Relaxed structures from a DFT study of the Σ17 (410)[001] symmetric tilt grain boundary in L12 Al3Sc

They can include metastable forms and reference structures, such as a clean host or a free molecule. Learned potentials proposed many of the starting structures, and made any amorphous part.

One form of the boundary (84 Al and 28 Sc atoms), relaxed in r2SCAN:
112
Lattice="4.0866 0 0 0 16.8495 0 0 0 28.174" pbc="T T T"
Al 3.065 4.212 0.322
Al 1.022 12.637 0.322
Al 1.022 2.225 0.817
Sc 3.065 10.668 0.805
Al 3.065 0.242 1.318
Al 1.022 8.684 1.288
Sc 3.065 6.685 1.802
Al 1.022 15.104 1.832
Al 1.022 4.699 2.314
Al 3.065 13.12 2.344
Sc 3.065 2.715 2.775
Al 1.022 11.145 2.821
Al 1.022 0.767 3.317
Al 3.065 9.166 3.294
Al 1.022 7.199 3.736
Sc 3.065 15.637 3.806
Al 3.065 5.134 4.275
Al 1.022 13.573 4.373
Sc 3.065 11.587 4.836
Al 1.022 3.179 4.85
Al 3.065 1.382 5.247
Al 1.022 9.686 5.32
Sc 3.065 7.6 5.713
Al 1.022 16.019 5.746
Al 1.022 5.616 5.982
Al 3.065 14.054 6.198
Sc 3.065 3.804 7.063
Al 3.065 16.56 7.217
Al 1.022 1.647 7.353
Al 3.065 10.072 7.379
Al 1.022 8.135 7.514
Sc 1.022 12.228 7.669
Al 1.022 5.629 8.534
Al 3.065 14.041 8.75
Al 3.065 7.594 8.986
Sc 1.022 16.025 9.019
Al 3.065 1.261 9.412
Al 1.022 9.807 9.485
Sc 1.022 3.162 9.896
Al 3.065 11.604 9.881
Al 3.065 5.148 10.359
Al 1.022 13.558 10.457
Sc 1.022 7.213 10.926
Al 3.065 15.624 10.996
Al 1.022 0.741 11.438
Al 3.065 9.192 11.415
Al 3.065 2.72 11.911
Sc 1.022 11.14 11.956
Al 1.022 4.696 12.388
Al 3.065 13.123 12.418
Al 3.065 6.679 12.9
Sc 1.022 15.11 12.93
Al 3.065 0.259 13.444
Al 1.022 8.667 13.414
Sc 1.022 2.244 13.927
Al 3.065 10.65 13.915
Al 3.065 4.212 14.409
Al 1.022 12.637 14.409
Sc 1.022 6.181 14.892
Al 3.065 14.624 14.904
Al 3.065 8.166 15.375
Al 1.022 16.608 15.405
Al 3.065 1.746 15.919
Sc 1.022 10.165 15.889
Al 1.022 3.729 16.431
Al 3.065 12.151 16.401
Al 3.065 5.705 16.908
Sc 1.022 14.134 16.862
Al 1.022 7.684 17.381
Al 3.065 16.083 17.404
Al 3.065 9.651 17.823
Sc 1.022 1.212 17.893
Al 1.022 11.716 18.362
Al 3.065 3.277 18.46
Sc 1.022 5.262 18.923
Al 3.065 13.67 18.937
Al 1.022 15.467 19.334
Al 3.065 7.164 19.407
Al 3.065 0.83 19.833
Sc 1.022 9.249 19.8
Al 3.065 11.233 20.069
Al 1.022 2.795 20.285
Sc 1.022 13.046 21.15
Al 1.022 0.29 21.304
Al 3.065 15.202 21.44
Al 1.022 6.778 21.466
Al 3.065 8.715 21.601
Sc 3.065 4.621 21.756
Al 3.065 11.22 22.621
Al 1.022 2.808 22.837
Sc 3.065 0.824 23.106
Al 1.022 9.255 23.073
Al 1.022 15.588 23.499
Al 3.065 7.043 23.572
Al 1.022 5.246 23.968
Sc 3.065 13.687 23.983
Al 1.022 11.701 24.446
Al 3.065 3.291 24.544
Sc 3.065 9.637 25.013
Al 1.022 1.226 25.083
Al 1.022 7.658 25.502
Al 3.065 16.109 25.525
Sc 3.065 5.71 26.043
Al 1.022 14.13 25.998
Al 1.022 3.726 26.505
Al 3.065 12.154 26.475
Sc 3.065 1.74 27.017
Al 1.022 10.17 26.987
Al 3.065 8.183 27.501
Al 1.022 16.591 27.531
Al 1.022 6.2 28.002
Sc 3.065 14.606 28.014

One form of the boundary (84 Al and 28 Sc atoms), relaxed in r2SCAN:
112
Lattice="4.0866 0 0 0 16.8495 0 0 0 28.4019" pbc="T T T"
Al 2.043 2.237 0.22
Sc 0 10.611 0.275
Al 0 0.267 0.718
Al 2.043 8.644 0.786
Al 2.043 15.159 1.193
Sc 0 6.688 1.25
Al 2.043 4.729 1.745
Al 0 13.152 1.667
Sc 0 2.733 2.237
Al 2.043 11.154 2.178
Al 2.043 0.731 2.743
Al 0 9.098 2.825
Sc 0 15.601 3.196
Al 2.043 7.205 3.4
Al 2.043 13.667 3.579
Al 0 5.315 3.767
Al 2.043 3.239 4.146
Sc 0 11.682 4.084
Al 2.043 9.673 4.548
Al 0 1.125 4.761
Al 2.043 16.004 5.342
Al 0 14.133 5.705
Al 2.043 5.767 5.824
Al 2.043 12.293 5.855
Sc 0 3.652 6.017
Sc 0 8.005 5.951
Al 2.043 1.576 6.56
Al 2.043 10.001 7.124
Sc 0 12.077 7.667
Sc 0 16.43 7.733
Al 2.043 3.868 7.829
Al 2.043 14.192 7.86
Al 0 5.709 7.979
Al 2.043 7.579 8.341
Al 0 9.55 8.922
Al 2.043 1.248 9.136
Al 2.043 11.663 9.538
Sc 0 3.257 9.6
Al 0 13.74 9.917
Al 2.043 5.242 10.105
Al 2.043 15.63 10.284
Sc 0 7.177 10.488
Al 0 0.673 10.859
Al 2.043 9.156 10.941
Sc 0 11.158 11.447
Al 2.043 2.729 11.506
Al 2.043 13.153 11.939
Al 0 4.727 12.017
Sc 0 15.113 12.434
Al 2.043 6.734 12.49
Al 2.043 0.219 12.898
Al 0 8.692 12.966
Sc 0 2.186 13.409
Al 2.043 10.662 13.464
Al 2.043 4.212 13.942
Al 0 12.637 13.942
Al 2.043 14.612 14.421
Sc 0 6.239 14.476
Al 0 16.583 14.919
Al 2.043 8.206 14.987
Al 2.043 1.691 15.394
Sc 0 10.162 15.451
Al 0 3.698 15.868
Al 2.043 12.121 15.946
Al 2.043 5.696 16.379
Sc 0 14.116 16.438
Al 2.043 16.119 16.944
Al 0 7.751 17.026
Sc 0 1.248 17.397
Al 2.043 9.644 17.601
Al 2.043 3.183 17.78
Al 0 11.535 17.968
Sc 0 5.168 18.285
Al 2.043 13.611 18.347
Al 2.043 7.177 18.749
Al 0 15.724 18.962
Al 2.043 0.846 19.543
Al 0 2.716 19.906
Al 2.043 11.082 20.025
Al 2.043 4.557 20.055
Sc 0 8.844 20.152
Sc 0 13.197 20.218
Al 2.043 15.273 20.761
Al 2.043 6.849 21.325
Sc 0 0.419 21.934
Sc 0 4.773 21.868
Al 2.043 12.981 22.03
Al 2.043 2.657 22.061
Al 0 11.141 22.18
Al 2.043 9.27 22.542
Al 0 7.299 23.123
Al 2.043 15.601 23.337
Al 2.043 5.186 23.739
Sc 0 13.593 23.801
Al 0 3.11 24.118
Al 2.043 11.607 24.306
Al 2.043 1.22 24.485
Sc 0 9.673 24.689
Al 2.043 7.694 25.142
Al 0 16.176 25.06
Sc 0 5.691 25.648
Al 2.043 14.121 25.707
Al 2.043 3.696 26.14
Al 0 12.123 26.217
Sc 0 1.737 26.635
Al 2.043 10.115 26.691
Al 2.043 16.63 27.099
Al 0 8.158 27.166
Sc 0 14.664 27.61
Al 2.043 6.187 27.665
Al 0 4.212 28.143
Al 2.043 12.637 28.143

One form of the boundary (168 Al and 56 Sc atoms), relaxed in r2SCAN:
224
Lattice="8.1732 0 0 4.0866 16.8495 0 0 0 28.2327" pbc="T T T"
Al 3.062 4.267 0.317
Al 7.154 4.265 0.317
Al 5.109 12.704 0.286
Al 9.194 12.703 0.272
Al 1.02 2.26 0.811
Al 5.109 2.278 0.796
Sc 3.06 10.721 0.778
Sc 7.156 10.722 0.778
Al 3.065 0.283 1.313
Al 7.151 0.283 1.314
Al 5.108 8.74 1.274
Al 9.195 8.743 1.281
Sc 3.066 6.752 1.803
Sc 7.151 6.751 1.802
Al 5.108 15.202 1.772
Al 9.195 15.182 1.801
Al 5.108 4.759 2.308
Al 9.195 4.761 2.304
Al 7.161 13.184 2.261
Al 11.228 13.184 2.263
Sc 3.07 2.778 2.752
Sc 7.146 2.779 2.753
Al 5.108 11.154 2.794
Al 9.195 11.197 2.818
Al 1.02 0.827 3.315
Al 5.109 0.806 3.279
Al 3.063 9.248 3.303
Al 7.153 9.246 3.302
Al 5.109 7.264 3.733
Al 9.194 7.261 3.732
Sc 7.09 15.659 3.885
Sc 11.298 15.657 3.888
Al 5.108 13.575 3.99
Al 9.194 13.642 4.103
Al 3.063 5.192 4.266
Al 7.153 5.192 4.266
Al 1.022 3.262 4.822
Al 5.108 3.216 4.851
Sc 3.088 11.709 4.865
Sc 7.128 11.708 4.86
Al 3.051 1.464 5.224
Al 7.164 1.464 5.224
Al 5.108 9.748 5.342
Al 9.195 9.764 5.331
Sc 3.066 7.647 5.697
Sc 7.151 7.645 5.698
Al 9.194 16.361 5.711
Al 5.108 5.661 5.98
Al 9.195 5.676 5.985
Al 7.769 14.093 6.311
Al 10.613 14.095 6.311
Al 5.105 14.633 6.306
Al 6.911 16.512 7.006
Al 11.477 16.513 7.007
Sc 3.055 3.857 7.056
Sc 7.161 3.857 7.052
Al 5.108 1.682 7.331
Al 1.021 1.689 7.355
Al 3.057 10.038 7.4
Al 7.16 10.039 7.398
Al 5.108 8.142 7.512
Al 9.195 8.144 7.504
Sc 5.11 12.079 7.83
Sc 9.194 12.109 7.883
Al 5.108 5.608 8.539
Al 9.195 5.606 8.543
Al 7.1 13.957 8.766
Al 11.291 13.956 8.763
Sc 9.194 15.898 8.796
Al 3.062 7.543 8.989
Al 7.155 7.544 8.989
Sc 5.109 15.977 9.045
Al 3.068 1.201 9.299
Al 7.148 1.199 9.302
Al 5.108 9.725 9.547
Al 9.196 9.717 9.552
Sc 1.021 3.122 9.895
Sc 5.109 3.118 9.875
Al 3.069 11.539 9.955
Al 7.148 11.538 9.954
Al 3.066 5.1 10.351
Al 7.151 5.102 10.351
Al 5.109 13.508 10.515
Al 9.194 13.534 10.492
Sc 5.109 7.16 10.943
Sc 9.195 7.158 10.948
Al 7.177 15.572 10.967
Al 11.213 15.569 10.966
Al 1.022 0.688 11.411
Al 5.108 0.664 11.359
Al 3.064 9.127 11.458
Al 7.153 9.127 11.46
Al 3.072 2.653 11.873
Al 7.145 2.657 11.877
Sc 5.107 11.086 11.988
Sc 9.196 11.088 11.983
Al 5.108 4.639 12.377
Al 9.195 4.641 12.381
Al 7.157 13.078 12.441
Al 11.233 13.079 12.444
Al 3.066 6.626 12.911
Al 7.151 6.621 12.911
Sc 5.107 15.071 12.939
Sc 9.197 15.069 12.951
Al 3.068 0.2 13.428
Al 7.148 0.203 13.417
Al 5.109 8.611 13.44
Al 9.195 8.613 13.439
Sc 1.024 2.175 13.882
Sc 5.106 2.175 13.884
Al 3.064 10.592 13.946
Al 7.153 10.597 13.946
Al 3.066 4.147 14.389
Al 7.15 4.145 14.403
Al 5.106 12.585 14.433
Al 9.198 12.582 14.434
Sc 5.104 6.128 14.894
Sc 9.2 6.129 14.894
Al 7.151 14.572 14.912
Al 11.239 14.59 14.928
Al 3.065 8.106 15.397
Al 7.151 8.109 15.391
Al 5.109 16.567 15.431
Al 9.195 16.567 15.429
Al 7.152 1.648 15.888
Al 3.065 1.668 15.918
Sc 5.109 10.098 15.918
Sc 9.194 10.098 15.919
Al 1.031 3.666 16.379
Al 5.099 3.665 16.378
Al 3.065 12.089 16.42
Al 7.152 12.091 16.425
Al 3.065 5.652 16.934
Al 7.152 5.695 16.911
Sc 5.114 14.071 16.869
Sc 9.19 14.072 16.869
Al 5.106 7.603 17.419
Al 9.197 7.602 17.419
Al 7.151 16.043 17.395
Al 11.239 16.022 17.431
Al 3.066 9.589 17.849
Al 7.151 9.586 17.849
Sc 0.961 1.192 18.004
Sc 5.169 1.191 18.001
Al 7.151 3.274 18.107
Al 3.066 3.208 18.219
Al 5.107 11.657 18.382
Al 9.197 11.658 18.383
Al 11.238 13.588 18.938
Sc 5.132 5.142 18.977
Sc 9.172 5.14 18.982
Al 7.152 13.633 18.968
Al 5.095 15.386 19.341
Al 9.208 15.385 19.34
Al 3.065 7.086 19.447
Al 7.152 7.101 19.458
Al 3.066 0.489 19.827
Sc 5.109 9.204 19.814
Sc 9.194 9.203 19.813
Al 3.065 11.173 20.101
Al 7.152 11.189 20.096
Al 7.155 2.217 20.423
Al 1.647 2.754 20.427
Al 4.491 2.757 20.427
Al 0.783 0.337 21.124
Al 5.349 0.337 21.122
Sc 5.098 12.993 21.169
Sc 9.205 12.993 21.172
Al 7.151 15.167 21.447
Al 5.1 6.811 21.514
Al 9.203 6.811 21.517
Al 11.239 15.161 21.471
Al 3.065 8.706 21.62
Al 7.152 8.708 21.628
Sc 7.15 4.771 21.947
Sc 3.066 4.74 21.999
Al 3.065 11.244 22.66
Al 7.152 11.242 22.655
Sc 3.066 0.951 22.913
Al 0.969 2.893 22.88
Al 5.16 2.893 22.882
Al 5.105 9.306 23.105
Al 9.198 9.307 23.106
Sc 7.151 0.872 23.162
Al 9.192 15.649 23.415
Al 5.112 15.651 23.418
Al 3.064 7.132 23.668
Al 7.152 7.124 23.663
Sc 7.151 13.731 23.991
Sc 11.239 13.727 24.011
Al 5.112 5.311 24.071
Al 9.191 5.311 24.071
Al 5.109 11.748 24.467
Al 9.194 11.749 24.467
Al 3.066 3.316 24.609
Al 7.151 3.342 24.632
Al 1.047 1.28 25.082
Al 5.083 1.277 25.083
Sc 3.065 9.692 25.065
Sc 7.151 9.689 25.059
Al 7.152 16.185 25.476
Al 11.238 16.161 25.528
Al 5.107 7.723 25.576
Al 9.196 7.723 25.574
Al 5.115 14.193 25.993
Al 9.188 14.196 25.99
Sc 3.064 5.762 26.1
Sc 7.153 5.763 26.104
Al 3.065 12.208 26.498
Al 7.152 12.211 26.493
Al 1.027 3.77 26.56
Al 5.103 3.771 26.558
Al 5.109 10.229 27.027
Al 9.194 10.224 27.027
Sc 3.063 1.78 27.067
Sc 7.153 1.778 27.056
Al 5.112 16.647 27.533
Al 9.191 16.65 27.544
Al 3.065 8.237 27.556
Al 7.151 8.239 27.556
Sc 7.154 14.675 28
Sc 11.236 14.674 27.999
Al 5.107 6.253 28.063
Al 9.196 6.258 28.063

One form of the boundary (84 Al and 28 Sc atoms), relaxed in r2SCAN:
112
Lattice="4.0866 0 0 0 16.8495 0 0 0 28.1796" pbc="T T T"
Sc 3.065 10.826 0.013
Al 3.065 0.396 0.427
Al 1.022 8.861 0.54
Al 1.022 15.295 0.912
Sc 3.065 6.865 1.044
Al 1.022 4.849 1.518
Al 3.065 13.272 1.477
Sc 3.065 2.848 1.942
Al 1.022 11.3 2.099
Al 1.022 0.921 2.355
Al 3.065 9.401 2.588
Al 1.022 7.36 2.958
Sc 3.065 15.781 2.95
Al 1.022 13.766 3.173
Al 3.065 5.242 3.47
Al 1.022 3.283 4.023
Sc 3.065 11.976 4.308
Al 3.065 1.491 4.487
Al 1.022 9.865 4.6
Al 1.022 16.564 4.726
Sc 3.065 7.671 4.895
Al 1.022 5.704 5.187
Al 1.022 14.158 5.688
Sc 3.065 3.875 6.234
Al 3.065 16.136 6.186
Al 1.022 1.69 6.514
Al 1.022 8.114 6.709
Al 3.065 9.924 6.667
Sc 1.022 11.82 7.172
Al 3.065 13.779 7.59
Al 1.022 5.532 7.75
Sc 1.022 15.859 8.078
Al 3.065 7.424 8.2
Al 3.065 1.117 8.395
Al 1.022 9.556 8.835
Sc 1.022 3.023 9.06
Al 3.065 11.434 9.181
Al 3.065 4.999 9.545
Al 1.022 13.414 9.605
Al 3.065 15.426 10.057
Sc 1.022 7.037 10.18
Al 1.022 0.568 10.518
Al 3.065 9.007 10.701
Al 3.065 2.544 11.03
Sc 1.022 10.992 11.186
Al 1.022 4.533 11.574
Al 3.065 12.969 11.605
Sc 1.022 14.949 12.049
Al 3.065 6.517 12.133
Al 3.065 0.086 12.509
Al 1.022 8.506 12.666
Sc 1.022 2.075 13.029
Al 3.065 10.491 13.156
Al 3.065 4.044 13.585
Al 1.022 12.481 13.61
Al 3.065 14.456 14.036
Sc 1.022 6.023 14.103
Al 1.022 16.454 14.517
Al 3.065 7.988 14.63
Al 3.065 1.555 15.002
Sc 1.022 9.984 15.134
Al 1.022 3.577 15.567
Al 3.065 12 15.608
Sc 1.022 14.002 16.031
Al 3.065 5.549 16.189
Al 3.065 15.929 16.445
Al 1.022 7.449 16.678
Sc 1.022 1.069 17.04
Al 3.065 9.489 17.048
Al 3.065 3.084 17.263
Al 1.022 11.608 17.56
Al 3.065 13.567 18.113
Sc 1.022 4.873 18.398
Al 1.022 15.358 18.577
Al 3.065 6.985 18.69
Al 3.065 0.285 18.816
Sc 1.022 9.179 18.985
Al 3.065 11.146 19.277
Al 3.065 2.692 19.777
Al 1.022 0.714 20.276
Sc 1.022 12.974 20.324
Al 3.065 15.16 20.604
Al 1.022 6.925 20.757
Al 3.065 8.735 20.799
Sc 3.065 5.029 21.262
Al 1.022 3.07 21.68
Al 3.065 11.318 21.84
Sc 3.065 0.991 22.168
Al 1.022 9.426 22.29
Al 1.022 15.733 22.485
Al 3.065 7.293 22.924
Sc 3.065 13.827 23.15
Al 1.022 5.416 23.271
Al 1.022 11.851 23.634
Al 3.065 3.436 23.695
Al 1.022 1.423 24.147
Sc 3.065 9.813 24.27
Al 3.065 16.281 24.608
Al 1.022 7.842 24.791
Al 1.022 14.306 25.12
Sc 3.065 5.857 25.276
Al 1.022 3.881 25.695
Al 3.065 12.316 25.664
Sc 3.065 1.901 26.139
Al 1.022 10.332 26.223
Al 1.022 16.764 26.598
Al 3.065 8.343 26.756
Sc 3.065 14.774 27.118
Al 1.022 6.359 27.245
Al 3.065 4.368 27.699
Al 1.022 12.806 27.675
Al 1.022 2.393 28.126

The cleaved cell (84 Al and 28 Sc atoms), relaxed in r2SCAN:
112
Lattice="4.0866 0 0 0 16.8495 0 0 0 41.174" pbc="T T F"
Al 1.023 8.161 6.393
Al 3.066 10.007 6.634
Sc 1.023 12.1 7.052
Al 1.023 5.764 7.574
Al 3.066 14.067 7.667
Sc 1.023 16.085 8.044
Al 3.066 7.694 8.153
Al 1.023 9.697 8.647
Al 3.066 1.173 8.657
Sc 1.023 3.212 8.954
Al 3.066 11.631 9.052
Al 3.066 5.212 9.463
Al 1.023 13.619 9.544
Al 3.066 15.603 10.034
Sc 1.023 7.223 10.16
Al 1.023 0.745 10.52
Al 3.066 9.183 10.604
Al 3.066 2.728 10.997
Sc 1.023 11.164 11.086
Al 1.023 4.695 11.515
Al 3.066 13.138 11.557
Sc 1.023 15.116 12.044
Al 3.066 6.667 12.065
Al 3.066 0.258 12.536
Al 1.023 8.674 12.582
Sc 1.023 2.234 13.04
Al 3.066 10.665 13.066
Al 3.066 4.205 13.544
Al 1.023 12.64 13.545
Sc 1.023 6.175 14.047
Al 3.066 14.629 14.023
Al 3.066 8.166 14.537
Al 1.023 16.61 14.52
Al 3.066 1.74 15.035
Sc 1.023 10.164 15.039
Al 3.066 12.154 15.534
Al 1.023 3.722 15.562
Sc 1.023 14.134 15.99
Al 3.066 5.697 16.052
Al 1.023 7.683 16.531
Al 3.066 16.085 16.521
Sc 1.023 1.21 17.016
Al 3.066 9.648 16.968
Al 1.023 11.715 17.496
Al 3.066 3.269 17.581
Sc 1.023 5.254 18.062
Al 3.066 13.672 18.066
Al 3.066 7.162 18.55
Al 1.023 15.467 18.457
Sc 1.023 9.254 18.944
Al 3.066 0.826 18.953
Al 3.066 11.235 19.203
Al 1.023 2.786 19.415
Sc 1.023 13.052 20.274
Al 1.023 0.287 20.429
Al 1.023 6.779 20.607
Al 3.066 15.204 20.567
Al 3.066 8.712 20.745
Sc 3.066 4.627 20.9
Al 3.066 11.211 21.759
Al 1.023 2.81 21.971
Sc 3.066 0.829 22.23
Al 1.023 9.251 22.221
Al 1.023 15.586 22.624
Al 3.066 7.042 22.717
Al 1.023 5.247 23.108
Sc 3.066 13.679 23.112
Al 1.023 11.694 23.593
Al 3.066 3.291 23.678
Al 1.023 1.223 24.206
Sc 3.066 9.635 24.158
Al 3.066 16.108 24.643
Al 1.023 7.66 24.653
Al 1.023 14.122 25.122
Sc 3.066 5.709 25.184
Al 1.023 3.73 25.64
Al 3.066 12.147 25.612
Sc 3.066 1.739 26.135
Al 1.023 10.165 26.139
Al 1.023 16.591 26.637
Al 3.066 8.185 26.654
Sc 3.066 14.6 27.127
Al 1.023 6.205 27.151
Al 3.066 4.216 27.629
Al 1.023 12.63 27.63
Al 1.023 2.24 28.108
Sc 3.066 10.659 28.134
Al 3.066 0.249 28.592
Al 1.023 8.683 28.638
Sc 3.066 6.692 29.13
Al 1.023 15.092 29.109
Al 1.023 4.713 29.617
Al 3.066 13.12 29.659
Sc 3.066 2.739 30.088
Al 1.023 11.153 30.177
Al 1.023 0.758 30.57
Al 3.066 9.169 30.654
Sc 3.066 15.648 31.014
Al 1.023 7.178 31.14
Al 3.066 5.195 31.63
Al 1.023 13.637 31.711
Al 1.023 3.206 32.122
Sc 3.066 11.637 32.22
Al 3.066 1.272 32.527
Al 1.023 9.598 32.517
Al 1.023 16.119 33.021
Sc 3.066 7.66 33.13
Al 1.023 5.642 33.507
Al 3.066 14.188 33.6
Sc 3.066 3.675 34.122
Al 1.023 1.582 34.54
Al 3.066 16.585 34.781
